Relaxed structures: ReGaSi

In ReGaSi, one Ga atom in 16 was replaced by Al, Zn or Sn. All runs used one cell of 48 atoms, in which the atoms and the lattice relaxed.

ReGaSi (P4/nmm), relaxed in PBEsol:
{"group": "P4/nmm", "origin": 2, "cell": {"a": 3.18, "c": 8.027}, "sites": [["Ga", "2c", 0.25, 0.25, 0.4146], ["Re", "2c", 0.25, 0.25, 0.7696], ["Si", "2c", 0.25, 0.25, 0.0849]]}

ReGaSi (P4/nmm), relaxed in r2SCAN+D3(BJ)-ATM:
{"group": "P4/nmm", "origin": 2, "cell": {"a": 3.18, "c": 8.004}, "sites": [["Ga", "2c", 0.25, 0.25, 0.4144], ["Re", "2c", 0.25, 0.25, 0.7697], ["Si", "2c", 0.25, 0.25, 0.0849]]}

Al substituting for Ga in ReGaSi (P4/nmm), 1 in 16, relaxed in r2SCAN:
{"group": "I4mm", "cell": {"a": 9.017, "c": 16.05}, "sites": [["Al", "2a", 0, 0, 0.1694], ["Ga", "2a", 0, 0, 0.6679], ["Ga", "4b", 0, 0.5, 0.1678], ["Ga", "8c", 0.2496, 0.2496, 0.1678], ["Ga", "8d", 0, 0.249, 0.082], ["Ga", "8d", 0, 0.25, 0.5822], ["Re", "2a", 0, 0, 0.4899], ["Re", "2a", 0, 0, 0.9905], ["Re", "4b", 0, 0.5, 0.4902], ["Re", "8c", 0.2497, 0.2497, 0.4898], ["Re", "8d", 0, 0.2496, 0.2598], ["Re", "8d", 0, 0.2501, 0.7599], ["Si", "2a", 0, 0, 0.3324], ["Si", "2a", 0, 0, 0.8324], ["Si", "4b", 0, 0.5, 0.3325], ["Si", "8c", 0.2499, 0.2499, 0.8325], ["Si", "8d", 0, 0.2499, 0.4175], ["Si", "8d", 0, 0.25, 0.9175]]}

Al substituting for Ga in ReGaSi (P4/nmm), 1 in 16, relaxed in PBEsol:
{"group": "I4mm", "cell": {"a": 8.992, "c": 16.054}, "sites": [["Al", "2a", 0, 0, 0.169], ["Ga", "2a", 0, 0, 0.6677], ["Ga", "4b", 0, 0.5, 0.1677], ["Ga", "8c", 0.2496, 0.2496, 0.1676], ["Ga", "8d", 0, 0.2493, 0.0821], ["Ga", "8d", 0, 0.25, 0.5824], ["Re", "2a", 0, 0, 0.4901], ["Re", "2a", 0, 0, 0.9908], ["Re", "4b", 0, 0.5, 0.4904], ["Re", "8c", 0.2497, 0.2497, 0.49], ["Re", "8d", 0, 0.2497, 0.2597], ["Re", "8d", 0, 0.2501, 0.7597], ["Si", "2a", 0, 0, 0.3324], ["Si", "2a", 0, 0, 0.8325], ["Si", "4b", 0, 0.5, 0.3326], ["Si", "8c", 0.2499, 0.2499, 0.8326], ["Si", "8d", 0, 0.2499, 0.4174], ["Si", "8d", 0, 0.2499, 0.9174]]}

Al substituting for Ga in ReGaSi (P4/nmm), 1 in 16, relaxed in r2SCAN+D3(BJ)-ATM:
{"group": "I4mm", "cell": {"a": 8.992, "c": 16.008}, "sites": [["Al", "2a", 0, 0, 0.1693], ["Ga", "2a", 0, 0, 0.6678], ["Ga", "4b", 0, 0.5, 0.1677], ["Ga", "8c", 0.2496, 0.2496, 0.1677], ["Ga", "8d", 0, 0.249, 0.0821], ["Ga", "8d", 0, 0.25, 0.5823], ["Re", "2a", 0, 0, 0.4901], ["Re", "2a", 0, 0, 0.9906], ["Re", "4b", 0, 0.5, 0.4903], ["Re", "8c", 0.2497, 0.2497, 0.49], ["Re", "8d", 0, 0.2496, 0.2597], ["Re", "8d", 0, 0.2501, 0.7598], ["Si", "2a", 0, 0, 0.3324], ["Si", "2a", 0, 0, 0.8324], ["Si", "4b", 0, 0.5, 0.3325], ["Si", "8c", 0.2499, 0.2499, 0.8326], ["Si", "8d", 0, 0.2499, 0.4175], ["Si", "8d", 0, 0.25, 0.9175]]}

Zn substituting for Ga in ReGaSi (P4/nmm), 1 in 16, relaxed in r2SCAN:
{"group": "I4mm", "cell": {"a": 9.0, "c": 16.107}, "sites": [["Ga", "2a", 0, 0, 0.6677], ["Ga", "4b", 0, 0.5, 0.167], ["Ga", "8c", 0.2489, 0.2489, 0.168], ["Ga", "8d", 0, 0.2455, 0.0829], ["Ga", "8d", 0, 0.2502, 0.5824], ["Re", "2a", 0, 0, 0.4898], ["Re", "2a", 0, 0, 0.9883], ["Re", "4b", 0, 0.5, 0.4903], ["Re", "8c", 0.2498, 0.2498, 0.4898], ["Re", "8d", 0, 0.2498, 0.7599], ["Re", "8d", 0, 0.2521, 0.2607], ["Si", "2a", 0, 0, 0.3307], ["Si", "2a", 0, 0, 0.8325], ["Si", "4b", 0, 0.5, 0.333], ["Si", "8c", 0.25, 0.25, 0.3329], ["Si", "8d", 0, 0.2496, 0.4171], ["Si", "8d", 0, 0.2503, 0.9172], ["Zn", "2a", 0, 0, 0.167]]}

Zn substituting for Ga in ReGaSi (P4/nmm), 1 in 16, relaxed in PBEsol:
{"group": "I4mm", "cell": {"a": 8.973, "c": 16.113}, "sites": [["Ga", "2a", 0, 0, 0.6675], ["Ga", "4b", 0, 0.5, 0.1668], ["Ga", "8c", 0.249, 0.249, 0.1678], ["Ga", "8d", 0, 0.2455, 0.0832], ["Ga", "8d", 0, 0.2502, 0.5825], ["Re", "2a", 0, 0, 0.49], ["Re", "2a", 0, 0, 0.9886], ["Re", "4b", 0, 0.5, 0.4904], ["Re", "8c", 0.2498, 0.2498, 0.49], ["Re", "8d", 0, 0.2498, 0.7597], ["Re", "8d", 0, 0.2521, 0.2605], ["Si", "2a", 0, 0, 0.3307], ["Si", "2a", 0, 0, 0.8326], ["Si", "4b", 0, 0.5, 0.3331], ["Si", "8c", 0.25, 0.25, 0.333], ["Si", "8d", 0, 0.2496, 0.417], ["Si", "8d", 0, 0.2503, 0.9171], ["Zn", "2a", 0, 0, 0.1669]]}

Zn substituting for Ga in ReGaSi (P4/nmm), 1 in 16, relaxed in r2SCAN+D3(BJ)-ATM:
{"group": "I4mm", "cell": {"a": 8.975, "c": 16.065}, "sites": [["Ga", "2a", 0, 0, 0.6676], ["Ga", "4b", 0, 0.5, 0.1669], ["Ga", "8c", 0.2489, 0.2489, 0.1679], ["Ga", "8d", 0, 0.2455, 0.083], ["Ga", "8d", 0, 0.2502, 0.5825], ["Re", "2a", 0, 0, 0.4899], ["Re", "2a", 0, 0, 0.9884], ["Re", "4b", 0, 0.5, 0.4904], ["Re", "8c", 0.2498, 0.2498, 0.49], ["Re", "8d", 0, 0.2498, 0.7598], ["Re", "8d", 0, 0.2521, 0.2606], ["Si", "2a", 0, 0, 0.3307], ["Si", "2a", 0, 0, 0.8326], ["Si", "4b", 0, 0.5, 0.333], ["Si", "8c", 0.25, 0.25, 0.3329], ["Si", "8d", 0, 0.2496, 0.417], ["Si", "8d", 0, 0.2503, 0.9171], ["Zn", "2a", 0, 0, 0.1669]]}

Sn substituting for Ga in ReGaSi (P4/nmm), 1 in 16, relaxed in r2SCAN:
{"group": "I4mm", "cell": {"a": 9.051, "c": 16.109}, "sites": [["Ga", "2a", 0, 0, 0.6683], ["Ga", "4b", 0, 0.5, 0.1694], ["Ga", "8c", 0.2489, 0.2489, 0.6679], ["Ga", "8d", 0, 0.2494, 0.5823], ["Ga", "8d", 0, 0.26, 0.0797], ["Re", "2a", 0, 0, 0.4904], ["Re", "2a", 0, 0, 0.9889], ["Re", "4b", 0, 0.5, 0.4894], ["Re", "8c", 0.2499, 0.2499, 0.9899], ["Re", "8d", 0, 0.251, 0.7603], ["Re", "8d", 0, 0.2521, 0.2614], ["Si", "2a", 0, 0, 0.3354], ["Si", "2a", 0, 0, 0.8318], ["Si", "4b", 0, 0.5, 0.3335], ["Si", "8c", 0.2497, 0.2497, 0.8329], ["Si", "8d", 0, 0.249, 0.9168], ["Si", "8d", 0, 0.2502, 0.4179], ["Sn", "2a", 0, 0, 0.1643]]}

Sn substituting for Ga in ReGaSi (P4/nmm), 1 in 16, relaxed in PBEsol:
{"group": "I4mm", "cell": {"a": 9.023, "c": 16.119}, "sites": [["Ga", "2a", 0, 0, 0.6682], ["Ga", "4b", 0, 0.5, 0.1692], ["Ga", "8c", 0.249, 0.249, 0.6678], ["Ga", "8d", 0, 0.2494, 0.5824], ["Ga", "8d", 0, 0.2598, 0.0798], ["Re", "2a", 0, 0, 0.4905], ["Re", "2a", 0, 0, 0.989], ["Re", "4b", 0, 0.5, 0.4895], ["Re", "8c", 0.2498, 0.2498, 0.9901], ["Re", "8d", 0, 0.2511, 0.7601], ["Re", "8d", 0, 0.2522, 0.2612], ["Si", "2a", 0, 0, 0.3354], ["Si", "2a", 0, 0, 0.8318], ["Si", "4b", 0, 0.5, 0.3337], ["Si", "8c", 0.2497, 0.2497, 0.833], ["Si", "8d", 0, 0.249, 0.9167], ["Si", "8d", 0, 0.2502, 0.4178], ["Sn", "2a", 0, 0, 0.1643]]}

Sn substituting for Ga in ReGaSi (P4/nmm), 1 in 16, relaxed in r2SCAN+D3(BJ)-ATM:
{"group": "I4mm", "cell": {"a": 9.025, "c": 16.068}, "sites": [["Ga", "2a", 0, 0, 0.6682], ["Ga", "4b", 0, 0.5, 0.1693], ["Ga", "8c", 0.2489, 0.2489, 0.6678], ["Ga", "8d", 0, 0.2494, 0.5824], ["Ga", "8d", 0, 0.2599, 0.0798], ["Re", "2a", 0, 0, 0.4905], ["Re", "2a", 0, 0, 0.989], ["Re", "4b", 0, 0.5, 0.4895], ["Re", "8c", 0.2499, 0.2499, 0.99], ["Re", "8d", 0, 0.251, 0.7601], ["Re", "8d", 0, 0.2521, 0.2612], ["Si", "2a", 0, 0, 0.3354], ["Si", "2a", 0, 0, 0.8318], ["Si", "4b", 0, 0.5, 0.3336], ["Si", "8c", 0.2496, 0.2496, 0.833], ["Si", "8d", 0, 0.249, 0.9168], ["Si", "8d", 0, 0.2502, 0.4179], ["Sn", "2a", 0, 0, 0.1643]]}
